Relaxed structures: I4/m Zr5Te4(100) on P-3m1 Sb2Te(0001)

2 cells of Zr5Te4(100) on 5 of Sb2Te(0001), with [001] along [1-100]; the film is strained by −0.1% and −3.4% in the plane and +1.8% along its normal. The learned potential PET-MAD placed the film on the substrate, for up to three pairs of terminations. DFT then relaxed up to 6 Å on each side of the interface, with the rest of the substrate held and the rest of the film rigid, and the same atoms of each slab alone.

The interface (30 Sb, 39 Te and 30 Zr atoms), relaxed in r2SCAN+rVV10:
99
Lattice="0 7.4751 0 -10.7893 -3.7375 0 0 0 48" pbc="T T F"
Te -6.473 -1.245 6.867
Te -8.631 2.493 6.867
Te -4.315 2.493 6.867
Te 0 2.493 6.867
Te -2.158 6.23 6.867
Sb -8.627 -2.487 8.545
Sb -10.785 1.25 8.545
Sb -6.469 1.25 8.545
Sb -2.153 1.25 8.545
Sb -4.311 4.988 8.545
Te -8.631 0.002 10.508
Te -4.315 0.002 10.508
Te 0.001 0.002 10.508
Te -6.473 3.739 10.508
Te -2.157 3.739 10.508
Sb -6.474 -1.246 12.428
Sb -8.632 2.492 12.428
Sb -4.316 2.492 12.428
Sb 0 2.492 12.428
Sb -2.158 6.229 12.428
Te -8.632 -2.492 14.118
Te -6.474 1.246 14.118
Te -2.158 1.246 14.118
Te -4.316 4.983 14.118
Te 0 4.983 14.118
Sb -8.632 0 16.669
Sb -4.316 0 16.669
Sb 0 0 16.669
Sb -6.474 3.737 16.669
Sb -2.158 3.737 16.669
Sb -6.47 -1.244 18.21
Sb -8.63 2.5 18.188
Sb -4.317 2.507 18.171
Sb -0.012 2.489 18.184
Sb -2.167 6.249 18.206
Sb -0.047 4.931 20.34
Sb -8.629 -2.592 20.433
Sb -6.343 1.374 20.448
Sb -2.286 1.356 20.508
Sb -4.303 5.061 20.724
Sb -8.534 0.01 21.678
Sb -0.217 -0.055 21.847
Sb -4.329 0.109 22.147
Sb -6.533 3.78 22.145
Sb -2.019 3.829 22.176
Te -9.539 -1.8 24.232
Te -9.38 1.861 24.226
Zr -0.691 -0.072 24.913
Zr -0.732 3.864 25.014
Zr -8.062 3.81 25.825
Zr -8.103 -0.011 25.937
Te -2.331 1.875 26.43
Te -2.381 5.668 26.522
Zr -10.104 -1.857 27.181
Zr -10.086 1.924 27.173
Te -6.953 1.913 27.722
Te -6.947 -1.86 27.759
Zr -1.399 0.05 28.575
Zr -1.396 3.761 28.553
Zr -8.617 0.036 29.251
Zr -8.631 3.761 29.258
Te -4.119 0.024 29.568
Te -4.11 3.755 29.56
Te -10.659 -1.827 30.221
Te -10.659 1.91 30.221
Zr -6.12 -1.86 30.525
Zr -6.12 1.877 30.525
Zr -2.615 1.902 31.204
Zr -2.615 5.639 31.204
Te -7.743 0.015 32.064
Te -7.743 3.753 32.064
Zr -4.695 0.033 32.642
Zr -4.695 3.771 32.642
Te -1.638 0.039 33.217
Te -1.638 3.776 33.217
Zr -6.782 -1.84 34.085
Zr -6.782 1.898 34.085
Zr -3.265 1.918 34.755
Zr -3.265 5.655 34.755
Te -9.515 -1.852 35.063
Te -9.515 1.885 35.063
Te -5.263 0.037 35.695
Te -5.263 3.775 35.695
Zr -0.754 0.02 36.032
Zr -0.754 3.758 36.032
Zr -7.982 0.021 36.722
Zr -7.982 3.758 36.722
Te -2.434 1.892 37.57
Te -2.434 5.629 37.57
Zr -10.1 -1.847 38.095
Zr -10.1 1.891 38.095
Te -7.027 -1.847 38.775
Te -7.027 1.89 38.775
Zr -1.244 0.022 39.42
Zr -1.244 3.759 39.42
Zr -8.825 0.022 40.065
Zr -8.825 3.76 40.065
Te -10.715 -1.847 41.205
Te -10.715 1.891 41.205

The strained slab of I4/m Zr5Te4(100) alone (24 Te and 30 Zr atoms), relaxed in r2SCAN+rVV10:
54
Lattice="0 7.4751 0 -10.7893 -3.7375 0 0 0 30.24" pbc="T T F"
Te -9.453 -1.848 6.571
Te -9.451 1.889 6.572
Zr -0.557 0.021 7.696
Zr -0.558 3.759 7.695
Zr -8.101 0.016 8.345
Zr -8.102 3.756 8.345
Te -2.345 1.889 9.014
Te -2.345 5.627 9.015
Zr -10.043 -1.846 9.656
Zr -10.043 1.891 9.655
Te -6.928 -1.854 10.196
Te -6.929 1.883 10.196
Zr -1.397 0.024 11.064
Zr -1.397 3.761 11.065
Zr -8.61 0.017 11.705
Zr -8.611 3.755 11.704
Te -4.107 0.007 12.059
Te -4.107 3.744 12.059
Te -10.648 -1.839 12.701
Te -10.648 1.898 12.701
Zr -6.109 -1.872 13.005
Zr -6.109 1.865 13.005
Zr -2.604 1.89 13.684
Zr -2.604 5.627 13.684
Te -7.732 0.003 14.544
Te -7.732 3.741 14.544
Zr -4.684 0.021 15.122
Zr -4.684 3.759 15.122
Te -1.627 0.027 15.697
Te -1.627 3.764 15.697
Zr -6.771 -1.852 16.565
Zr -6.771 1.886 16.565
Zr -3.254 1.905 17.235
Zr -3.254 5.643 17.235
Te -9.504 -1.864 17.543
Te -9.504 1.873 17.543
Te -5.252 0.025 18.175
Te -5.252 3.762 18.175
Zr -0.743 0.008 18.512
Zr -0.743 3.745 18.512
Zr -7.971 0.008 19.202
Zr -7.971 3.746 19.202
Te -2.423 1.879 20.05
Te -2.423 5.617 20.05
Zr -10.089 -1.859 20.575
Zr -10.089 1.878 20.575
Te -7.016 -1.859 21.255
Te -7.016 1.878 21.255
Zr -1.233 0.009 21.9
Zr -1.233 3.747 21.9
Zr -8.814 0.01 22.545
Zr -8.814 3.748 22.545
Te -10.704 -1.859 23.685
Te -10.704 1.878 23.685

The interface (30 Sb, 39 Te and 30 Zr atoms), relaxed in r2SCAN+rVV10:
99
Lattice="0 7.4751 0 -10.7893 -3.7375 0 0 0 48" pbc="T T F"
Sb -10.785 -3.735 6.754
Sb -8.627 0.003 6.754
Sb -4.311 0.003 6.754
Sb -6.469 3.74 6.754
Sb -2.154 3.74 6.754
Sb -10.784 -1.238 8.269
Sb -6.468 -1.238 8.269
Sb -8.626 2.5 8.269
Sb -4.31 2.499 8.269
Sb -2.152 6.237 8.269
Sb -8.635 -2.494 10.571
Sb -6.477 1.243 10.571
Sb -2.162 1.243 10.571
Sb -4.319 4.981 10.571
Sb -0.004 4.981 10.571
Sb -8.632 0 12.085
Sb -4.316 0 12.085
Sb 0 0 12.085
Sb -6.474 3.737 12.085
Sb -2.158 3.737 12.085
Te -6.474 -1.246 14.636
Te -8.632 2.492 14.636
Te -4.316 2.492 14.636
Te 0 2.492 14.636
Te -2.158 6.229 14.636
Sb -8.632 -2.492 16.326
Sb -6.474 1.246 16.326
Sb -2.158 1.246 16.326
Sb -4.316 4.983 16.326
Sb 0 4.983 16.326
Te -4.297 0.065 18.217
Te -8.676 -0.03 18.253
Te -2.21 3.796 18.33
Te -0.022 7.444 18.265
Te -6.437 3.707 18.367
Sb -6.443 -1.128 20.126
Sb -8.611 2.508 20.124
Sb -0.105 2.427 20.251
Sb -2.244 6.256 20.303
Sb -4.358 2.566 20.374
Te -8.52 -2.48 21.631
Te -0.254 4.917 21.894
Te -4.371 5.029 21.945
Te -6.513 1.286 21.959
Te -1.939 1.217 22.315
Te -9.362 -0.663 24.334
Te -9.429 3.141 24.33
Zr -0.646 4.927 24.999
Zr -0.698 1.28 25.053
Zr -8.078 1.256 25.994
Zr -8.098 -2.52 26.075
Te -2.306 -0.651 26.528
Te -2.33 3.13 26.57
Zr -10.082 -0.614 27.287
Zr -10.09 3.09 27.291
Te -6.944 -0.619 27.862
Te -6.941 3.089 27.881
Zr -1.389 1.237 28.654
Zr -1.392 4.987 28.672
Zr -8.617 -2.496 29.365
Zr -8.626 1.234 29.38
Te -4.106 1.227 29.672
Te -4.111 4.967 29.676
Te -10.656 -0.619 30.336
Te -10.656 3.118 30.336
Zr -6.117 -0.652 30.64
Zr -6.117 3.085 30.64
Zr -2.612 -0.627 31.319
Zr -2.612 3.11 31.319
Te -7.74 -2.514 32.178
Te -7.74 1.223 32.178
Zr -4.692 1.241 32.757
Zr -4.692 4.979 32.757
Te -1.635 1.247 33.332
Te -1.635 4.984 33.332
Zr -6.779 -0.631 34.2
Zr -6.779 3.106 34.2
Zr -3.262 -0.612 34.87
Zr -3.262 3.126 34.87
Te -9.512 -0.644 35.178
Te -9.512 3.094 35.178
Te -5.26 1.245 35.81
Te -5.26 4.983 35.81
Zr -0.751 1.228 36.147
Zr -0.751 4.966 36.147
Zr -7.979 -2.509 36.837
Zr -7.979 1.229 36.837
Te -2.431 -0.638 37.685
Te -2.431 3.1 37.685
Zr -10.097 -0.639 38.21
Zr -10.097 3.099 38.21
Te -7.024 -0.639 38.89
Te -7.024 3.098 38.89
Zr -1.24 1.23 39.535
Zr -1.24 4.967 39.535
Zr -8.822 -2.507 40.18
Zr -8.822 1.231 40.18
Te -10.712 -0.639 41.32
Te -10.712 3.099 41.32
